Relaxed structures from a DFT study of cyclo[CH2CH2CH2CH2CH2CH2] adsorbed on Cu(111)

They can include metastable forms and reference structures, such as a clean host or a free molecule. Learned potentials proposed many of the starting structures, and made any amorphous part.

A slab (C6Cu64H12), relaxed in rev-vdW-DF2 with the first 32 atoms held:
82
Lattice="10.2041 0 0 -5.102 8.837 0 0 0 25" pbc="T T F"
Cu 1.276 0.736 6
Cu 3.826 0.736 6
Cu 6.378 0.736 6
Cu 8.929 0.736 6
Cu 0 2.946 6
Cu 2.551 2.946 6
Cu 5.102 2.946 6
Cu 7.653 2.946 6
Cu -1.276 5.155 6
Cu 1.275 5.155 6
Cu 3.826 5.155 6
Cu 6.378 5.155 6
Cu -2.551 7.364 6
Cu 0 7.364 6
Cu 2.551 7.364 6
Cu 5.102 7.364 6
Cu 0 0 8.083
Cu 2.551 0 8.083
Cu 5.102 0 8.083
Cu 7.653 0 8.083
Cu -1.276 2.209 8.083
Cu 1.275 2.209 8.083
Cu 3.826 2.209 8.083
Cu 6.378 2.209 8.083
Cu -2.551 4.418 8.083
Cu 0 4.418 8.083
Cu 2.551 4.418 8.083
Cu 5.102 4.418 8.083
Cu -3.827 6.628 8.083
Cu -1.276 6.628 8.083
Cu 1.276 6.628 8.083
Cu 3.826 6.628 8.083
Cu -0.035 1.493 10.15
Cu 2.518 1.492 10.148
Cu 5.068 1.49 10.147
Cu 7.617 1.492 10.146
Cu -1.31 3.702 10.149
Cu 1.241 3.702 10.15
Cu 6.343 3.702 10.15
Cu -2.585 5.911 10.15
Cu -0.034 5.913 10.146
Cu -1.308 8.122 10.146
Cu 1.239 8.122 10.146
Cu 3.792 8.121 10.15
Cu 3.792 3.702 10.15
Cu 2.517 5.911 10.15
Cu 5.067 5.912 10.155
Cu -3.861 8.121 10.15
Cu 1.235 0.765 12.208
Cu 3.785 0.761 12.213
Cu 6.335 0.761 12.212
Cu 8.884 0.766 12.208
Cu -0.043 2.971 12.213
Cu 2.506 2.967 12.208
Cu 5.061 2.963 12.202
Cu 7.613 2.967 12.208
Cu -1.313 5.179 12.208
Cu 1.228 5.179 12.208
Cu 3.779 5.176 12.21
Cu 6.341 5.177 12.21
Cu -2.586 7.393 12.202
Cu -0.042 7.389 12.213
Cu 2.501 7.393 12.201
Cu 5.059 7.396 12.209
H 5.021 7.456 14.446
H 3.746 5.158 14.459
H 6.37 5.204 14.467
H 5.084 3.453 15.645
C 3.791 5.197 15.575
C 6.317 5.24 15.583
H -3.022 7.233 15.62
H 2.86 7.16 15.603
C 5.018 7.407 15.563
H 2.893 4.662 15.924
H 7.231 4.735 15.937
H 4.999 8.455 15.902
C 5.065 4.486 16.031
C 3.758 6.663 16.008
C 6.298 6.706 16.017
H 5.063 4.41 17.135
H 3.677 6.714 17.11
H -3.836 6.758 17.12

A slab (C6Cu64H12), relaxed in rev-vdW-DF2 with the first 32 atoms held:
82
Lattice="10.2041 0 0 -5.102 8.837 0 0 0 25" pbc="T T F"
Cu 1.276 0.736 6
Cu 3.826 0.736 6
Cu 6.378 0.736 6
Cu 8.929 0.736 6
Cu 0 2.946 6
Cu 2.551 2.946 6
Cu 5.102 2.946 6
Cu 7.653 2.946 6
Cu -1.276 5.155 6
Cu 1.275 5.155 6
Cu 3.826 5.155 6
Cu 6.378 5.155 6
Cu -2.551 7.364 6
Cu 0 7.364 6
Cu 2.551 7.364 6
Cu 5.102 7.364 6
Cu 0 0 8.083
Cu 2.551 0 8.083
Cu 5.102 0 8.083
Cu 7.653 0 8.083
Cu -1.276 2.209 8.083
Cu 1.275 2.209 8.083
Cu 3.826 2.209 8.083
Cu 6.378 2.209 8.083
Cu -2.551 4.418 8.083
Cu 0 4.418 8.083
Cu 2.551 4.418 8.083
Cu 5.102 4.418 8.083
Cu -3.827 6.628 8.083
Cu -1.276 6.628 8.083
Cu 1.276 6.628 8.083
Cu 3.826 6.628 8.083
Cu -0.034 1.493 10.15
Cu 2.518 1.492 10.148
Cu 5.068 1.49 10.146
Cu 7.618 1.491 10.146
Cu -1.309 3.701 10.149
Cu 1.241 3.702 10.15
Cu 6.344 3.701 10.149
Cu -2.585 5.91 10.15
Cu -0.034 5.912 10.146
Cu 2.516 5.911 10.149
Cu -3.86 8.121 10.149
Cu -1.307 8.122 10.146
Cu 1.239 8.121 10.146
Cu 3.792 3.702 10.15
Cu 5.068 5.911 10.155
Cu 3.793 8.12 10.15
Cu 1.236 0.765 12.207
Cu 3.786 0.759 12.213
Cu 6.336 0.76 12.212
Cu 8.885 0.764 12.209
Cu -0.042 2.97 12.213
Cu 2.507 2.967 12.208
Cu 5.059 2.961 12.201
Cu 7.615 2.964 12.206
Cu -1.312 5.178 12.207
Cu 1.228 5.179 12.207
Cu 3.778 5.177 12.209
Cu 6.341 5.174 12.208
Cu -2.585 7.39 12.201
Cu -0.041 7.388 12.212
Cu 2.503 7.393 12.202
Cu 5.062 7.395 12.209
H 6.302 5.021 14.432
H 3.69 5.292 14.452
H 5.231 7.417 14.46
C 6.264 5.045 15.549
H 4.826 3.417 15.592
C 3.751 5.304 15.569
H -2.842 6.918 15.606
H 3.061 7.364 15.642
C 5.233 7.351 15.576
H 7.114 4.428 15.883
H 2.798 4.874 15.918
H 5.343 8.388 15.931
C 4.934 4.437 15.997
C 6.424 6.495 16.005
C 3.898 6.756 16.026
H 4.933 4.341 17.099
H -3.693 6.521 17.108
H 3.837 6.796 17.13

A slab (C6Cu64H12), relaxed in rev-vdW-DF2 with the first 32 atoms held:
82
Lattice="10.2041 0 0 -5.102 8.837 0 0 0 25" pbc="T T F"
Cu 1.276 0.736 6
Cu 3.826 0.736 6
Cu 6.378 0.736 6
Cu 8.929 0.736 6
Cu 0 2.946 6
Cu 2.551 2.946 6
Cu 5.102 2.946 6
Cu 7.653 2.946 6
Cu -1.276 5.155 6
Cu 1.275 5.155 6
Cu 3.826 5.155 6
Cu 6.378 5.155 6
Cu -2.551 7.364 6
Cu 0 7.364 6
Cu 2.551 7.364 6
Cu 5.102 7.364 6
Cu 0 0 8.083
Cu 2.551 0 8.083
Cu 5.102 0 8.083
Cu 7.653 0 8.083
Cu -1.276 2.209 8.083
Cu 1.275 2.209 8.083
Cu 3.826 2.209 8.083
Cu 6.378 2.209 8.083
Cu -2.551 4.418 8.083
Cu 0 4.418 8.083
Cu 2.551 4.418 8.083
Cu 5.102 4.418 8.083
Cu -3.827 6.628 8.083
Cu -1.276 6.628 8.083
Cu 1.276 6.628 8.083
Cu 3.826 6.628 8.083
Cu -0.035 1.493 10.149
Cu 5.068 1.492 10.149
Cu 7.619 1.493 10.146
Cu -1.311 3.7 10.146
Cu 1.24 3.702 10.147
Cu 3.793 3.703 10.148
Cu 6.344 3.7 10.147
Cu -2.586 5.91 10.149
Cu -0.034 5.909 10.146
Cu 5.067 5.909 10.148
Cu 1.242 8.12 10.147
Cu 3.79 8.121 10.146
Cu 2.517 1.492 10.153
Cu 2.516 5.911 10.151
Cu -3.861 8.121 10.153
Cu -1.311 8.12 10.153
Cu 1.229 0.764 12.209
Cu 3.79 0.76 12.209
Cu 6.34 0.759 12.207
Cu 8.882 0.759 12.206
Cu -0.044 2.974 12.206
Cu 2.51 2.978 12.203
Cu 5.061 2.971 12.208
Cu 7.611 2.969 12.21
Cu -1.315 5.174 12.207
Cu 1.234 5.178 12.214
Cu 3.783 5.179 12.215
Cu 6.333 5.174 12.205
Cu -2.595 7.381 12.207
Cu -0.035 7.381 12.201
Cu 2.508 7.387 12.214
Cu 5.05 7.384 12.201
H 1.256 0.85 14.438
H -2.737 7.307 14.432
H 3.869 0.622 14.454
C -2.739 7.358 15.549
C 3.811 0.592 15.57
C 1.294 0.81 15.555
H 2.705 2.461 15.624
H -0.568 7.38 15.611
H 5.329 7.755 15.583
H 4.756 1.032 15.925
H 0.434 1.407 15.899
H -2.832 6.313 15.889
C 2.613 1.432 16.013
C -1.414 7.968 16.006
C -3.945 8.188 15.99
H 2.613 1.51 17.117
H -1.35 7.912 17.109
H -4.032 8.144 17.092

A slab (C6Cu64H12), relaxed in rev-vdW-DF2 with the first 32 atoms held:
82
Lattice="10.2041 0 0 -5.102 8.837 0 0 0 25" pbc="T T F"
Cu 1.276 0.736 6
Cu 3.826 0.736 6
Cu 6.378 0.736 6
Cu 8.929 0.736 6
Cu 0 2.946 6
Cu 2.551 2.946 6
Cu 5.102 2.946 6
Cu 7.653 2.946 6
Cu -1.276 5.155 6
Cu 1.275 5.155 6
Cu 3.826 5.155 6
Cu 6.378 5.155 6
Cu -2.551 7.364 6
Cu 0 7.364 6
Cu 2.551 7.364 6
Cu 5.102 7.364 6
Cu 0 0 8.083
Cu 2.551 0 8.083
Cu 5.102 0 8.083
Cu 7.653 0 8.083
Cu -1.276 2.209 8.083
Cu 1.275 2.209 8.083
Cu 3.826 2.209 8.083
Cu 6.378 2.209 8.083
Cu -2.551 4.418 8.083
Cu 0 4.418 8.083
Cu 2.551 4.418 8.083
Cu 5.102 4.418 8.083
Cu -3.827 6.628 8.083
Cu -1.276 6.628 8.083
Cu 1.276 6.628 8.083
Cu 3.826 6.628 8.083
Cu -0.035 1.491 10.146
Cu 2.516 1.493 10.147
Cu 5.069 1.494 10.148
Cu 7.62 1.492 10.146
Cu -1.31 3.7 10.149
Cu 1.242 3.7 10.146
Cu 6.343 3.7 10.148
Cu 2.519 5.911 10.146
Cu 5.067 5.911 10.147
Cu -3.861 8.12 10.149
Cu 1.242 8.12 10.149
Cu 3.793 8.121 10.146
Cu 3.792 3.702 10.151
Cu -2.585 5.911 10.153
Cu -0.035 5.911 10.152
Cu -1.31 8.12 10.153
Cu 1.232 0.764 12.206
Cu 3.784 0.769 12.202
Cu 6.338 0.764 12.206
Cu 8.888 0.76 12.21
Cu -0.038 2.965 12.206
Cu 2.51 2.969 12.214
Cu 5.06 2.97 12.215
Cu 7.609 2.966 12.206
Cu -1.316 5.172 12.207
Cu 1.243 5.173 12.2
Cu 3.785 5.178 12.214
Cu 6.328 5.174 12.202
Cu -2.598 7.39 12.209
Cu -0.036 7.39 12.207
Cu 2.515 7.387 12.206
Cu 5.056 7.387 12.206
H -1.287 5.11 14.434
H -2.613 7.375 14.435
H 0.013 7.391 14.429
C -0.034 7.363 15.546
H 3.794 0.286 15.592
C -1.285 5.168 15.551
H 0.876 5.391 15.594
H 6.756 5.366 15.604
C -2.561 7.349 15.552
H -1.278 4.122 15.898
H -3.469 7.867 15.9
H 0.87 7.892 15.89
C -2.558 5.887 15.998
C -0.018 5.901 15.992
C -1.301 8.094 15.992
H -2.631 5.844 17.101
H 0.06 5.86 17.095
H -1.299 8.185 17.095

A slab (C6Cu64H12), relaxed in rev-vdW-DF2 with the first 32 atoms held:
82
Lattice="10.2041 0 0 -5.102 8.837 0 0 0 25" pbc="T T F"
Cu 1.276 0.736 6
Cu 3.826 0.736 6
Cu 6.378 0.736 6
Cu 8.929 0.736 6
Cu 0 2.946 6
Cu 2.551 2.946 6
Cu 5.102 2.946 6
Cu 7.653 2.946 6
Cu -1.276 5.155 6
Cu 1.275 5.155 6
Cu 3.826 5.155 6
Cu 6.378 5.155 6
Cu -2.551 7.364 6
Cu 0 7.364 6
Cu 2.551 7.364 6
Cu 5.102 7.364 6
Cu 0 0 8.083
Cu 2.551 0 8.083
Cu 5.102 0 8.083
Cu 7.653 0 8.083
Cu -1.276 2.209 8.083
Cu 1.275 2.209 8.083
Cu 3.826 2.209 8.083
Cu 6.378 2.209 8.083
Cu -2.551 4.418 8.083
Cu 0 4.418 8.083
Cu 2.551 4.418 8.083
Cu 5.102 4.418 8.083
Cu -3.827 6.628 8.083
Cu -1.276 6.628 8.083
Cu 1.276 6.628 8.083
Cu 3.826 6.628 8.083
Cu -0.033 1.494 10.147
Cu 2.514 1.494 10.146
Cu -1.309 3.701 10.148
Cu 1.241 3.699 10.146
Cu 3.791 3.701 10.146
Cu 6.343 3.702 10.15
Cu -2.586 5.911 10.15
Cu 2.516 5.911 10.149
Cu 5.068 5.911 10.149
Cu -3.862 8.122 10.146
Cu -1.311 8.12 10.149
Cu 5.068 1.492 10.15
Cu 7.618 1.493 10.15
Cu -0.035 5.911 10.15
Cu 1.24 8.12 10.155
Cu 3.791 8.12 10.15
Cu 1.233 0.761 12.212
Cu 3.777 0.766 12.201
Cu 6.336 0.767 12.21
Cu 8.893 0.762 12.203
Cu -0.042 2.969 12.213
Cu 2.508 2.97 12.212
Cu 5.057 2.974 12.208
Cu 7.612 2.974 12.208
Cu -1.321 5.176 12.208
Cu 1.232 5.171 12.202
Cu 3.786 5.175 12.208
Cu 6.334 5.179 12.213
Cu -2.6 7.388 12.207
Cu -0.05 7.386 12.209
Cu 2.513 7.383 12.21
Cu 5.063 7.388 12.209
H 6.407 0.791 14.454
H 2.439 7.262 14.471
H -0.177 7.459 14.45
H 8.532 0.363 15.64
H 4.221 0.691 15.6
C 6.393 0.738 15.571
H 0.991 5.631 15.633
C 2.384 7.297 15.586
C -0.134 7.488 15.567
H 6.47 1.782 15.915
H 3.245 6.708 15.941
H -1.081 7.036 15.908
C 5.067 0.112 16.006
C 1.066 6.66 16.025
C 2.498 8.756 16.029
H 4.986 0.165 17.108
H 1.052 6.579 17.128
H 2.565 8.797 17.132
